Relaxed surfaces of WHf7O16 (P1)

Miller indices refer to the conventional cell with roughly a = 7.1 Å, b = 7.3 Å, c = 7.2 Å, alpha = 58.7°, beta = 60.8°, gamma = 60.5°. A slab's termination, or an adsorbate's site, needn't be the most stable one. Unless it was free, the lattice is the bulk crystal's, which may come from another functional.

A (100) slab (28 Hf, 64 O and 4 W atoms), relaxed in r2SCAN with the first 42 atoms held:
96
Lattice="7.2507 0 0 0.2676 12.3996 0 0 0 25.9609" pbc="T T F"
O 1.657 2.085 10.844
O 5.416 8.285 10.844
W 3.681 2.929 11.252
W 7.44 9.129 11.252
Hf 1.753 0.005 11.37
Hf 7.013 2.821 11.444
Hf 5.512 6.205 11.37
Hf 3.521 9.021 11.444
O 7.141 4.844 11.552
Hf 1.648 6.035 11.556
O 3.65 11.044 11.552
Hf 5.407 12.235 11.556
O 7.013 0.683 12.077
O 3.522 6.883 12.077
O 3.505 1.087 12.231
O 7.264 7.287 12.231
O 2.534 4.227 12.328
O 6.293 10.426 12.328
O 5.215 3.231 12.57
O 1.723 9.431 12.57
O 0.593 2.654 13.391
O 4.352 8.853 13.391
O 5.399 5.872 13.464
O 1.908 12.072 13.464
O 1.637 6.097 13.774
O 5.396 12.297 13.774
Hf 7.121 0.818 14.205
Hf 3.63 7.018 14.205
Hf 1.768 4.037 14.295
Hf 5.527 10.236 14.295
Hf 3.261 0.678 14.429
Hf 7.02 6.878 14.429
O 3.4 2.707 14.536
Hf 5.142 3.926 14.511
O 7.159 8.907 14.536
Hf 1.651 10.125 14.511
O 7.025 4.737 15.062
O 3.533 10.937 15.062
O 3.515 5.135 15.167
O 7.274 11.335 15.167
O 5.986 2.121 15.268
O 2.495 8.321 15.268
O 4.532 0.548 7.454
O 1.04 6.748 7.454
O 1.774 3.877 7.565
O 5.533 10.077 7.565
O 5.479 4.142 7.698
O 1.988 10.342 7.698
O 0.059 0.777 8.12
O 3.818 6.977 8.12
Hf 0.223 5.132 8.286
Hf 3.983 11.332 8.286
Hf 5.479 2.086 8.376
Hf 1.988 8.286 8.376
Hf 3.558 4.84 8.477
Hf 7.317 11.04 8.477
Hf 1.614 2.065 8.73
Hf 5.374 8.265 8.73
O 3.581 2.731 8.781
O 7.34 8.931 8.781
O 7.207 3.16 9.318
O 3.716 9.36 9.318
O 2.511 0.219 9.369
O 6.27 6.419 9.369
O 1.823 5.328 9.65
O 5.582 11.527 9.65
O 5.363 1.736 10.417
O 4.363 4.785 10.35
O 1.871 7.935 10.417
O 0.871 10.985 10.35
O 1.472 1.103 15.543
O 5.231 7.303 15.543
O 1.678 3.683 16.345
O 5.438 9.883 16.345
O 4.131 0.507 16.351
O 0.639 6.707 16.351
O 5.169 4.022 16.736
O 1.677 10.221 16.736
Hf 5.342 1.979 17.223
Hf 3.235 4.664 17.245
W 7.254 4.919 17.238
Hf 1.85 8.179 17.223
Hf 6.994 10.864 17.245
W 3.762 11.119 17.238
Hf 1.492 1.711 17.43
Hf 5.251 7.911 17.43
O 6.843 0.503 17.544
O 3.352 6.703 17.544
O 3.396 2.647 17.988
O 7.1 2.945 17.954
O 6.003 6.104 18.036
O 7.155 8.847 17.988
O 3.608 9.145 17.954
O 2.511 12.303 18.036
O 1.401 5.063 18.365
O 5.16 11.263 18.365

A (100) slab (28 Hf, 64 O and 4 W atoms), relaxed in r2SCAN with the first 40 atoms held:
96
Lattice="7.2507 0 0 0.2676 12.3996 0 0 0 26.7823" pbc="T T F"
O 5.365 1.799 11.343
O 4.374 4.762 11.289
O 1.873 7.999 11.343
O 0.882 10.962 11.289
O 1.657 2.085 11.666
O 5.416 8.285 11.666
W 3.681 2.929 12.073
W 7.44 9.129 12.073
Hf 1.753 0.005 12.191
Hf 5.512 6.205 12.191
Hf 7.013 2.821 12.266
Hf 3.521 9.021 12.266
O 7.141 4.844 12.373
Hf 1.648 6.035 12.378
O 3.65 11.044 12.373
Hf 5.407 12.235 12.378
O 7.013 0.683 12.898
O 3.522 6.883 12.898
O 3.505 1.087 13.052
O 2.534 4.227 13.15
O 7.264 7.287 13.052
O 6.293 10.426 13.15
O 5.215 3.231 13.391
O 1.723 9.431 13.391
O 0.593 2.654 14.213
O 4.352 8.853 14.213
O 5.399 5.872 14.285
O 1.908 12.072 14.285
O 1.637 6.097 14.595
O 5.396 12.297 14.595
Hf 7.121 0.818 15.026
Hf 3.63 7.018 15.026
Hf 1.768 4.037 15.117
Hf 5.527 10.236 15.117
Hf 3.261 0.678 15.251
Hf 5.142 3.926 15.333
Hf 7.02 6.878 15.251
Hf 1.651 10.125 15.333
O 3.4 2.707 15.357
O 7.159 8.907 15.357
O 2.496 0.632 7.998
O 0.895 6.873 8.341
O 5.092 0.422 8.404
O 1.951 3.955 8.428
O 5.53 10.02 8.39
O 5.411 4.122 8.534
O 1.744 10.259 8.559
Hf 3.854 11.572 8.93
O 3.743 6.992 8.989
Hf 0.249 5.144 9.153
Hf 1.825 1.865 9.341
Hf 5.608 2.129 9.323
Hf 3.597 4.872 9.322
Hf 1.9 8.354 9.265
Hf 7.136 11.141 9.331
O 0.088 0.772 9.428
Hf 5.291 8.324 9.532
O 3.632 2.783 9.985
O 7.239 9 10.026
O 7.23 3.22 10.117
O 3.655 9.381 10.128
O 6.208 6.376 10.193
O 2.765 0.217 10.414
O 1.823 5.417 10.489
O 5.551 11.441 10.563
O 7.033 4.728 15.851
O 3.544 10.904 15.893
O 3.577 5.157 16.039
O 7.304 11.359 16.011
O 5.955 2.082 16.093
O 2.401 8.212 16.123
O 1.486 1.218 16.368
O 5.184 7.343 16.351
O 4.099 0.52 17.176
O 5.501 9.908 17.177
O 1.645 4.028 17.317
O 0.364 6.744 17.279
O 5.209 3.899 17.504
O 1.69 10.202 17.587
W 6.998 4.817 17.912
W 3.775 11.032 18.034
Hf 5.338 1.871 18.052
Hf 3.398 4.708 18.113
Hf 1.805 8.123 18.088
Hf 7.007 10.927 18.128
Hf 5.463 7.945 18.238
O 6.911 0.578 18.341
Hf 1.552 1.649 18.306
O 3.706 8.889 18.686
O 3.399 2.724 18.832
O 7.112 3.029 18.831
O 5.545 5.964 18.772
O 2.645 6.389 18.761
O 7.196 8.858 18.903
O 2.509 12.338 18.934
O 5.28 11.356 19.177

A (111) slab (28 Hf, 64 O and 4 W atoms), relaxed in r2SCAN with the first 42 atoms held:
96
Lattice="7.2781 0 0 -0.2534 12.3761 0 0 0 26.0088" pbc="T T F"
O 1.503 4.086 10.89
O 5.015 10.274 10.89
Hf 3.531 3.207 11.31
Hf 7.043 9.395 11.31
Hf 5.399 0 11.398
Hf 1.634 6.188 11.398
W 6.903 3.406 11.516
W 3.137 9.594 11.516
Hf 1.506 0.149 11.584
O 7.054 1.373 11.572
Hf 5.018 6.337 11.584
O 3.288 7.561 11.572
O 6.915 5.481 12.098
O 3.149 11.669 12.098
O 3.393 5.121 12.228
O 6.905 11.309 12.228
O 2.423 1.882 12.388
O 5.936 8.07 12.388
O 5.169 2.944 12.629
O 1.404 9.132 12.629
O 0.461 3.494 13.38
O 3.973 9.682 13.38
O 5.258 0.288 13.494
O 1.493 6.476 13.494
O 1.507 0.034 13.821
O 5.019 6.222 13.821
Hf 7.005 5.336 14.239
Hf 3.24 11.524 14.239
Hf 1.628 2.095 14.348
Hf 5.14 8.283 14.348
Hf 3.132 5.471 14.422
Hf 6.644 11.659 14.422
Hf 5.014 2.229 14.541
O 3.269 3.448 14.485
Hf 1.249 8.417 14.541
O 6.781 9.636 14.485
O 6.908 1.424 15.063
O 3.142 7.612 15.063
O 3.373 1.023 15.221
O 6.885 7.211 15.221
O 5.902 4.008 15.307
O 2.136 10.196 15.307
O 4.325 5.566 7.526
O 0.559 11.753 7.526
O 1.707 2.32 7.596
O 5.22 8.508 7.596
O 5.219 2.125 7.731
O 1.454 8.313 7.732
O 7.124 5.392 8.166
O 3.358 11.58 8.166
Hf 0.094 1.048 8.378
Hf 3.606 7.236 8.378
Hf 3.437 1.32 8.498
Hf 5.322 4.102 8.469
Hf 6.949 7.508 8.498
Hf 1.556 10.29 8.469
Hf 1.438 4.1 8.768
Hf 4.95 10.288 8.768
O 3.376 3.393 9.167
O 6.888 9.582 9.167
O 7.077 3.004 9.314
O 2.321 5.968 9.344
O 3.311 9.192 9.314
O 5.833 12.156 9.344
O 1.684 0.866 9.666
O 5.196 7.054 9.667
O 4.234 1.375 10.393
O 0.468 7.563 10.393
O 5.237 4.446 10.464
O 1.471 10.634 10.464
O 1.352 5.044 15.529
O 4.864 11.232 15.529
O 4.014 5.614 16.32
O 0.248 11.802 16.32
O 1.566 2.492 16.355
O 5.079 8.68 16.355
O 4.995 2.101 16.752
O 1.229 8.289 16.752
Hf 5.183 4.158 17.242
Hf 1.417 10.346 17.242
Hf 7.035 1.248 17.296
W 2.988 1.457 17.318
Hf 3.269 7.436 17.296
W 6.501 7.646 17.318
O 6.746 5.69 17.43
O 2.981 11.878 17.43
Hf 1.343 4.464 17.467
Hf 4.855 10.652 17.467
O 3.237 3.475 17.917
O 6.749 9.663 17.917
O 6.958 3.267 18.009
O 3.192 9.455 18.009
O 2.135 6.12 18.219
O 5.648 12.309 18.219
O 1.518 1.108 18.408
O 5.03 7.296 18.408

A (010) slab (28 Hf, 64 O and 4 W atoms, net moment 2 μB), relaxed in r2SCAN with the first 40 atoms held:
96
Lattice="7.2781 0 0 0.2525 12.3921 0 0 0 26.745" pbc="T T F"
O 2.389 5.662 11.178
O 6.154 11.858 11.178
O 3.392 2.738 11.264
O 7.158 8.934 11.264
O 6.915 2.975 11.564
O 3.402 9.171 11.564
Hf 1.633 3.863 12.015
Hf 5.398 10.059 12.015
Hf 7.005 0.897 12.101
Hf 3.492 7.093 12.101
Hf 5.018 3.733 12.215
O 5.138 5.758 12.232
Hf 1.505 9.929 12.215
O 1.625 11.954 12.232
Hf 3.132 0.767 12.287
Hf 6.897 6.963 12.287
O 5.019 1.574 12.811
O 1.506 7.77 12.811
O 1.492 1.964 12.949
O 5.257 8.16 12.949
O 0.476 5.178 13.036
O 4.241 11.374 13.036
O 3.287 4.13 13.373
O 7.053 10.326 13.373
O 5.935 3.516 14.112
O 2.422 9.712 14.112
O 6.885 0.557 14.19
O 3.372 6.753 14.19
O 3.142 0.834 14.521
O 6.907 7.03 14.521
Hf 5.14 1.723 14.933
Hf 1.627 7.919 14.933
Hf 7.043 4.957 15.03
Hf 3.53 11.153 15.03
Hf 1.248 1.583 15.121
Hf 5.013 7.779 15.121
O 1.403 3.623 15.196
O 5.168 9.819 15.196
W 3.137 4.824 15.285
W 6.902 11.02 15.285
O 3.732 8.86 7.677
O 3.78 11.635 8.078
O 2.399 1.718 8.272
O 7.153 4.868 8.293
O 6.37 7.682 8.295
O 7.108 11.145 8.436
O 3.376 5.03 8.487
O 5.174 1.716 9.013
Hf 5.561 6.002 9.032
Hf 2.128 12.315 8.98
Hf 3.498 3.043 9.18
Hf 1.534 5.724 9.23
O 1.682 7.805 9.235
Hf 7.21 9.235 9.183
Hf 5.372 12.04 9.154
W 6.908 2.913 9.328
W 3.366 8.903 9.326
O 1.495 3.706 9.91
O 5.198 9.896 9.869
O 1.847 10.233 9.855
O 0.426 1.115 10.049
O 5.28 4.091 10.011
O 4.291 7.296 10.12
O 3.309 0.095 10.432
O 7.072 6.221 10.45
O 1.514 11.808 15.735
O 5.02 5.618 15.758
O 1.574 6.044 15.91
O 3.877 2.976 16.011
O 0.434 9.241 15.958
O 5.348 12.249 15.962
O 6.692 2.051 16.256
O 3.263 8.334 16.274
O 7.036 4.652 17.07
O 5.908 7.621 17.06
O 1.817 1.523 17.17
O 3.442 11.107 17.228
O 7.016 11.035 17.366
O 3.212 4.939 17.531
Hf 1.521 11.955 17.827
Hf 7.121 8.994 17.925
Hf 3.289 2.837 17.983
Hf 5.224 5.797 18.005
Hf 5.194 11.833 18.029
Hf 7.001 2.67 18.126
Hf 1.225 5.634 18.065
O 1.404 7.701 18.167
Hf 3.287 8.832 18.198
O 5.21 3.524 18.577
O 6.993 0.724 18.725
O 3.964 1.016 18.684
O 5.208 9.855 18.711
O 1.458 3.579 18.821
O 1.651 10.125 18.784
O 4.003 7.149 18.904
O 6.846 5.999 19.157

A (001) slab (28 Hf, 64 O and 4 W atoms), relaxed in r2SCAN with the first 42 atoms held:
96
Lattice="7.2507 0 0 -0.2403 12.4007 0 0 0 25.9966" pbc="T T F"
O 7.011 3.11 10.841
O 3.266 9.31 10.841
Hf 1.754 2.163 11.267
Hf 5.26 8.363 11.267
Hf 5.129 2.333 11.44
W -0.078 5.126 11.371
Hf 1.383 8.534 11.44
W 3.427 11.326 11.371
O 5.201 0.272 11.495
Hf 3.254 5.275 11.533
O 1.456 6.472 11.495
Hf 6.759 11.475 11.533
O 5.149 4.476 12.045
O 1.403 10.676 12.045
O 1.605 4.079 12.216
O 5.111 10.28 12.216
O 0.579 0.872 12.3
O 4.084 7.073 12.3
O 3.386 1.977 12.606
O 6.892 8.177 12.606
O 5.973 2.489 13.391
O 6.996 5.482 13.426
O 2.227 8.69 13.391
O 3.251 11.682 13.426
O 3.254 5.209 13.762
O 6.759 11.409 13.762
Hf 5.245 4.326 14.186
Hf 1.499 10.527 14.186
Hf 7.107 1.073 14.297
Hf 3.362 7.273 14.297
O 1.478 2.425 14.446
Hf 1.38 4.45 14.405
O 4.983 8.626 14.446
Hf 4.886 10.651 14.405
Hf 3.248 1.243 14.5
Hf 6.753 7.443 14.5
O 5.115 0.377 15.037
O 1.37 6.577 15.037
O 1.626 0.011 15.155
O 5.132 6.212 15.155
O 4.106 3.019 15.275
O 0.361 9.22 15.275
O 2.532 4.54 7.467
O 6.037 10.74 7.467
O -0.009 1.301 7.596
O 3.496 7.501 7.596
O 3.488 1.122 7.695
O 6.993 7.323 7.695
O 5.343 4.389 8.096
O 1.597 10.589 8.096
Hf 5.609 0.038 8.304
Hf 1.863 6.238 8.304
Hf 3.571 3.099 8.409
Hf -0.175 9.299 8.409
Hf 1.715 0.291 8.51
Hf 5.22 6.491 8.51
Hf 6.974 3.147 8.738
Hf 3.228 9.348 8.738
O 1.642 2.389 9.14
O 5.147 8.589 9.14
O 5.333 2.012 9.276
O 0.61 4.997 9.334
O 1.588 8.212 9.276
O 4.115 11.197 9.334
O 3.442 5.991 9.624
O 6.947 12.191 9.624
O 2.513 0.39 10.4
O 3.514 3.375 10.441
O 6.019 6.59 10.4
O 7.019 9.576 10.441
O 6.852 4.059 15.494
O 3.106 10.259 15.494
O 7.04 1.476 16.314
O 2.26 4.586 16.327
O 3.295 7.677 16.314
O 5.765 10.787 16.327
O 3.226 1.157 16.709
O 6.732 7.357 16.709
W 3.335 3.119 17.175
W 6.841 9.319 17.175
Hf 5.256 0.218 17.317
Hf 1.245 0.452 17.31
O 4.856 4.575 17.318
Hf 1.511 6.419 17.317
Hf 4.75 6.652 17.31
O 1.111 10.776 17.318
Hf 6.7 3.478 17.404
Hf 2.955 9.679 17.404
O 5.057 2.249 17.933
O 1.609 2.581 17.935
O 1.312 8.45 17.933
O 5.114 8.782 17.935
O 0.189 5.155 18.136
O 3.695 11.355 18.136
O 6.892 0.152 18.439
O 3.147 6.352 18.439
